Relaxed structures: amorphous La54Al26Si11Ti9 oxide

A learned potential made each cell by melting and quenching, and set its density. DFT then relaxed only the atoms.

A cell of the glass (Al8La16O48Si3Ti3), relaxed in r2SCAN:
78
Lattice="10.4808 0 0 0 10.4808 0 0 0 10.4808" pbc="T T T"
La 9.409 9.059 0.044
O 6.867 7.197 0.449
O 2.585 2.68 0.531
Si 2.802 6.049 0.713
O 6.176 1.745 0.915
O 9.613 2.242 0.917
La 2.795 9.743 1.125
O 4.019 5.058 1.174
O 5.615 9.338 1.183
O 1.368 5.475 1.287
Al 10.173 6.021 1.43
O 0.505 0.005 1.54
La 7.661 3.505 1.545
O 3.178 7.458 1.456
Al 6.614 0.27 1.752
O 10.108 7.733 1.845
O 8.331 10.36 1.795
Ti 9.807 1.217 2.408
O 9.286 5.006 2.479
La 5.392 6.848 2.468
La 2.728 3.457 2.682
O 3.248 0.833 3.015
O 6.339 4.69 3.169
O 0.718 2.213 3.35
O 6.126 0.542 3.429
O 8.515 2.271 3.387
Ti 10.382 8.728 3.434
O 1.657 9.012 3.605
Al 4.537 0.253 4.015
O 4.26 5.901 4.245
O 4.515 8.936 4.153
O 9.809 10.341 4.219
O 6.696 7.494 4.446
La 9.994 4.116 4.486
O 1.71 4.852 4.471
Ti 5.49 4.561 4.749
O 10.232 7.493 4.696
O 3.911 3.371 4.92
La 1.627 0.616 4.968
La 2.409 7.24 5.03
La 7.714 0.922 5.126
Si 5.614 8.366 5.259
O 6.311 2.872 5.603
O 4.114 0.83 5.654
Al 2.598 4.131 5.985
O 6.484 9.468 6.093
O 1.37 2.835 6.176
O 6.202 5.369 6.217
O 9.057 2.489 6.265
Al 4.759 2.38 6.386
La 8.391 7.397 6.381
O 4.61 7.735 6.398
O 9.38 5.3 6.597
O 2.151 9.267 6.711
O 2.376 5.715 6.866
Al 0.037 2.336 7.187
O 3.891 3.647 7.389
O 0.302 0.642 7.529
La 7.592 3.944 7.453
O 5.532 1.609 7.839
La 4.442 9.961 7.772
O 10.171 8.078 7.871
Al 0.843 9.438 7.877
La 4.568 6.079 8.026
O 7.336 6.479 8.236
La 0.552 5.705 8.403
O 10.453 3.346 8.605
O 4.916 8.151 9.355
O 2.66 6.15 9.583
O 7.283 9.452 9.565
O 1.085 9.605 9.624
O 3.553 0.485 9.678
La 4.642 2.531 9.839
O 6.905 4.41 9.858
Al 7.647 6.024 9.855
La 0.937 1.642 10.023
O 9.371 6.086 10.299
Si 6.161 8.577 10.288

A cell of the glass (Al8La16O48Si3Ti3), relaxed in r2SCAN:
78
Lattice="10.4808 0 0 0 10.4808 0 0 0 10.4808" pbc="T T T"
O 0.13 4.022 0.286
O 9.426 9.311 0.306
O 5.742 1.915 0.351
O 7.402 4.39 0.398
O 6.81 6.909 0.518
La 0.996 8.3 0.722
O 8.433 1.418 0.838
O 4.939 9.016 0.906
Al 7.172 2.66 1.076
La 7.177 9.57 1.151
Al 7.835 5.853 1.43
O 9.569 6.208 1.404
Si 0.212 5.03 1.542
O 1.707 5.708 1.552
La 3.96 0.764 1.828
La 0.041 1.782 1.914
O 2.241 2.525 1.982
O 4.682 4.547 1.973
La 4.607 6.952 2.194
O 2.652 8.316 2.571
O 0.498 9.808 2.633
O 6.048 0.36 2.703
O 7.177 3.128 2.785
O 10.465 4.182 2.928
O 7.208 6.073 3.073
O 8.276 8.786 3.445
Ti 5.63 4.066 3.529
La 2.538 4.123 3.579
Al 9.707 9.7 3.862
O 2.738 0.363 4.027
O 4.561 2.647 4.042
Ti 1.997 9.262 3.991
O 9.335 0.93 4.154
Al 7.308 7.508 4.163
O 4.529 5.427 4.347
O 5.625 8.062 4.324
La 6.87 1.203 4.543
La 8.923 4.737 4.857
O 0.359 9.129 5.13
O 6.691 3.981 5.237
O 3.113 8.411 5.394
O 7.949 6.829 5.62
Si 4.741 8.655 5.597
O 1.467 2.826 5.658
O 5.038 10.237 5.72
O 1.188 5.457 5.755
La 3.549 1.506 6.187
O 7.787 0.132 6.447
La 10.12 1.15 6.515
O 9.285 3.426 6.569
Si 1.706 4.167 6.615
La 5.397 5.282 6.628
O 3.347 4.105 6.768
O 5.197 7.843 6.961
La 1.006 7.627 7.1
O 2.003 0.524 7.582
La 7.909 7.966 7.754
O 5.586 1.611 7.885
Al 7.115 0.733 7.958
O 9.724 6.577 8.032
O 1.142 4.163 8.139
O 9.934 9.68 8.133
O 6.967 5.857 8.42
O 8.548 1.649 8.531
La 9.225 4.346 8.709
O 2.074 7.467 9.127
O 7.159 9.881 9.141
O 5.084 4.15 9.18
Al 2.064 0.857 9.31
Al 4.998 2.419 9.333
La 4.183 8.509 9.307
O 3.256 2.159 9.54
Ti 9.382 0.217 9.556
Al 6.052 5.515 9.929
O 0.45 1.153 9.972
La 2.73 4.568 9.976
O 4.412 6.361 10.205
O 2.607 10.032 10.366

A cell of the glass (Al8La16O48Si4Ti2), relaxed in r2SCAN:
78
Lattice="10.504 0 0 0 10.504 0 0 0 10.504" pbc="T T T"
La 0.349 5.253 0.046
Al 1.681 1.929 0.072
O 6.396 4.348 0.053
O 7.938 1.829 0.479
O 4.9 1.587 0.557
La 6.783 6.75 0.817
O 4.318 6.154 0.9
O 9.257 6.669 0.98
O 1.762 9.524 0.999
La 3.957 3.731 1.38
Ti 7.567 3.634 1.544
O 8.498 9.458 1.609
O 2.163 1.762 1.736
La 6.63 0.335 1.833
La 2.734 7.582 2.137
O 9.295 3.634 2.215
Al 1.74 0.175 2.368
O 1.587 5.58 2.368
O 5.792 8.144 2.42
O 7.216 5.203 2.548
O 6.475 2.702 2.626
O 0.171 0.215 3.224
Al 9.161 9.5 3.252
O 3.885 4.273 3.508
La 9.626 5.955 3.452
O 10.404 8.186 3.46
O 8.047 0.413 3.694
O 2.819 10.069 3.653
Si 6.232 8.049 3.981
La 9.832 2.158 4.088
O 7.847 8.258 4.23
Ti 2.372 5.065 4.277
O 2.584 6.965 4.487
La 6.214 4.114 4.62
O 0.79 4.215 4.62
O 5.399 9.295 4.625
O 5.841 6.7 4.84
Al 4 10.357 4.976
O 4.936 1.296 5.298
O 8.28 5.189 5.264
La 0.998 8.976 5.366
O 7.939 2.537 5.584
La 7.031 0.374 5.852
O 3.296 4.881 5.979
O 9.61 10.433 5.975
O 10.268 6.925 6.072
O 3.19 9.531 6.342
La 4.055 7.138 6.396
La 7.904 6.997 6.669
O 0.495 2.176 7.005
O 6.399 8.701 7.102
La 9.091 3.792 7.173
O 1.859 7.476 7.437
Al 10.159 0.683 7.467
Si 0.489 6.613 7.507
La 2.52 3.453 7.61
O 6.861 4.933 7.685
O 0.771 5.036 7.835
O 0.424 9.883 8.347
O 8.761 1.344 8.423
O 5.036 2.634 8.589
O 9.842 6.98 8.616
O 4.178 5.131 8.752
Al 5.929 8.917 8.756
Al 5.754 4.268 8.874
O 4.539 7.818 9.015
La 2.515 9.329 8.961
O 5.104 10.448 8.991
O 2.892 1.254 9.355
Si 4.567 1.376 9.511
O 9.254 3.644 9.616
Al 3.701 6.445 9.794
O 7.27 8.523 9.779
Si 9.115 2.043 9.889
O 2.058 3.603 10.187
O 2.08 7.025 10.175
La 9.678 8.792 10.342
O 0.034 1.406 10.352

A cell of the glass (Al7La17O48Si3Ti3), relaxed in r2SCAN:
78
Lattice="10.5329 0 0 0 10.5329 0 0 0 10.5329" pbc="T T T"
O 8.836 2.922 0.035
O 6.806 0.539 0.084
La 1.546 10.013 0.166
O 0.537 4.552 0.466
O 1.341 1.961 0.635
La 5.21 4.609 0.707
O 2.62 6.137 0.864
La 8.886 5.451 0.951
O 4.95 7.344 1.238
O 9.736 9.871 1.347
O 3.703 2.595 1.358
O 7.745 8.282 1.64
La 7.855 1.561 1.859
Al 3.207 7.417 1.906
O 2.655 9.065 2.012
O 10.148 7.27 2.121
Al 6.408 7.387 2.326
Si 9.238 8.62 2.271
O 6.911 5.728 2.509
O 6.109 2.971 2.606
La 1.352 3.327 2.721
Al 4.428 2.629 2.941
O 9.47 3.04 2.992
O 3.662 4.114 3.495
O 3.07 7.052 3.618
O 5.814 8.195 3.784
O 9.255 8.914 3.87
O 3.82 1.366 3.977
O 8.033 1.067 4.172
O 1.335 5.15 4.246
La 0.577 7.398 4.422
La 3.61 9.537 4.361
Al 3.272 5.509 4.513
O 0.84 2.137 4.729
Ti 9.529 2.086 4.731
La 6.883 4.232 4.65
O 5.108 5.827 4.932
Si 5.75 7.298 5.184
O 1.797 9.004 5.643
Al 3.939 1.847 5.703
O 8.994 3.523 5.734
O 5.373 2.825 5.771
O 7.237 7.128 5.754
La 7.969 9.806 5.793
O 4.811 8.198 6.145
O 9.596 0.911 6.33
O 2.931 5.648 6.304
O 3.804 0.285 6.494
La 0.91 4.308 6.463
O 0.093 6.616 6.644
O 2.737 2.746 6.653
La 1.282 0.646 7.152
O 6.869 4.448 7.281
La 4.493 4.203 7.628
La 2.905 7.686 7.561
O 8.906 8.548 7.602
O 7.125 0.48 7.688
La 8.134 2.547 7.869
La 7.226 6.549 8.179
Ti 10.336 7.524 8.215
O 0.017 3.127 8.288
O 0.959 8.935 8.529
La 5.084 0.296 8.856
O 1.372 6.241 8.987
O 4.711 6.31 8.973
O 2.722 0.98 9.257
O 6.326 8.483 9.339
O 10.184 0.777 9.395
O 4.821 2.674 9.433
O 9.234 6.915 9.576
O 3.615 8.855 9.619
O 2.74 4.115 9.713
La 8.332 9.663 9.761
Ti 10.494 2.489 10.008
Al 4.899 7.748 9.993
Al 3.106 2.424 10.233
O 7.034 5.167 10.188
Si 1.772 5.323 10.253

A cell of the glass (Al8La16O48Si3Ti3), relaxed in r2SCAN:
78
Lattice="10.4808 0 0 0 10.4808 0 0 0 10.4808" pbc="T T T"
O 5.786 7.801 0.047
La 9.513 9.852 0.185
Al 2.016 0.891 0.52
O 8.19 1.919 0.456
O 8.472 5.221 0.478
O 9.347 7.57 0.513
La 6.008 0.777 0.669
La 3.222 8.058 0.69
O 3.945 5.651 0.995
O 3.563 1.023 1.341
La 6.116 4.591 1.287
La 10.018 3.338 1.418
Si 8.795 6.444 1.53
O 0.586 1.027 1.603
Al 6.329 8.11 1.699
O 7.317 9.587 1.799
O 1.973 3.795 2.115
O 7.292 6.732 2.223
O 5.889 2.328 2.376
Ti 2.952 5.243 2.465
O 2.146 6.885 2.541
O 4.858 8.418 2.565
O 8.14 3.873 2.752
O 9.748 6.12 2.796
O 9.817 9.285 2.921
Al 7.352 2.446 3.342
La 3.447 2.071 3.382
O 4.473 4.485 3.407
Al 8.173 9.833 3.355
Ti 0.672 0.146 3.492
O 2.149 9.707 3.537
O 8.449 1.094 3.573
O 1.155 1.791 4.167
La 0.659 7.588 4.301
O 7.178 9.065 4.578
La 8.196 5.435 4.755
O 5.158 0.864 4.91
La 4.854 8.689 4.86
O 7.115 3.082 4.974
O 2.538 5.016 5.003
Al 4.319 4.895 5.168
O 10.173 4.285 5.321
O 10.445 10.106 5.384
O 5.474 6.211 5.507
La 9.785 1.974 5.677
O 9.283 7.217 5.695
Ti 6.072 1.935 5.991
Al 1.224 4.578 6.098
O 4.781 3.464 6.192
O 2.665 7.834 6.306
O 7.678 1.176 6.628
La 8.347 9.216 6.726
O 1.5 3.209 7.197
O 1.052 5.966 7.228
O 5.627 9.301 7.317
O 3.335 0.458 7.389
Si 2.5 6.718 7.514
O 7.965 4.722 7.553
O 3.594 5.513 7.653
La 1.419 9.645 7.827
La 5.985 5.739 7.87
Si 4.754 0.044 7.989
O 5.542 1.504 7.992
O 10.153 1.277 8.085
La 3.724 3.102 8.34
O 7.329 7.522 8.291
O 9.953 8.649 8.438
Al 0.668 2.605 8.643
La 9.493 6.289 8.72
La 7.959 2.584 8.775
O 2.422 7.551 8.901
Al 6.33 8.775 9.127
O 7.456 10.093 9.435
O 10.111 3.73 9.462
O 4.723 9.93 9.511
O 5.777 3.822 9.557
O 1.973 2.111 9.706
O 1.623 9.815 10.279

A cell of the glass (Al8La16O48Si4Ti2), relaxed in r2SCAN:
78
Lattice="10.504 0 0 0 10.504 0 0 0 10.504" pbc="T T T"
Al 1.567 8.164 0.085
O 5.874 3.927 0.278
O 3.974 1.909 0.392
O 2.425 9.682 0.403
Al 5.453 8.175 0.492
O 6.789 1.219 0.637
Si 2.664 2.833 0.6
O 9.28 3.267 0.555
O 8.902 6.198 0.735
Al 4.828 5.228 0.831
Al 5.529 2.375 1.073
O 7.055 7.844 1.129
O 3.223 4.352 1.16
O 1.418 6.829 1.238
O 1.552 2.092 1.534
O 4.507 8.746 1.858
Al 7.507 6.213 1.973
Al 3.086 9.758 2.057
O 9.616 10.373 2.089
Si 9.227 3.656 2.172
O 5.631 5.813 2.33
La 9.917 8.074 2.333
O 0.111 4.5 2.429
O 7.89 4.512 2.552
O 5.725 2.316 2.832
La 7.534 0.649 2.901
O 3.441 0.659 3.049
O 1.74 9.099 3.017
O 9.158 2.345 3.116
La 2.141 5.344 3.28
O 8.016 7.028 3.52
La 0.77 1.131 3.693
La 5.414 7.766 3.888
O 3.736 3.738 4.131
Ti 3.952 1.9 4.321
O 0.415 6.9 4.299
O 6.532 9.699 4.345
La 6.233 4.085 4.353
O 3.097 7.218 4.45
Ti 1.538 8.211 4.756
O 0.285 9.715 4.957
O 2.526 1.616 5.341
O 6.136 6.199 5.537
O 5.378 1.874 5.625
O 0.123 2.696 5.591
O 8.175 3.916 5.906
La 8.514 6.435 5.857
O 8.516 1.169 5.978
Si 9.154 2.657 6.295
La 6.589 10.077 6.545
O 1.33 8.066 6.716
O 8.346 8.452 6.95
O 4.754 8.745 7.059
La 10.097 10.052 7.072
Al 5.132 2.326 7.352
La 1.733 2.871 7.372
O 2.374 5.575 7.379
O 5.438 4.005 7.592
La 4.899 6.344 7.62
O 3.624 1.666 7.841
Si 1.467 6.848 7.82
O 9.487 2.808 7.916
O 6.31 1.403 8.319
O 7.354 6.026 8.255
O 10.487 6.393 8.357
O 1.144 0.529 8.452
La 3.379 10.05 8.624
La 7.476 3.865 8.932
O 2.257 7.637 9.053
O 8.442 10.334 9.212
La 8.39 7.801 9.46
Al 6.822 0.335 9.655
O 5.746 9.416 9.736
O 1.798 3.226 9.768
O 4.855 6.644 10.267
O 10.414 8.721 10.417
La 10.396 0.807 10.498
La 0.369 5.078 10.501
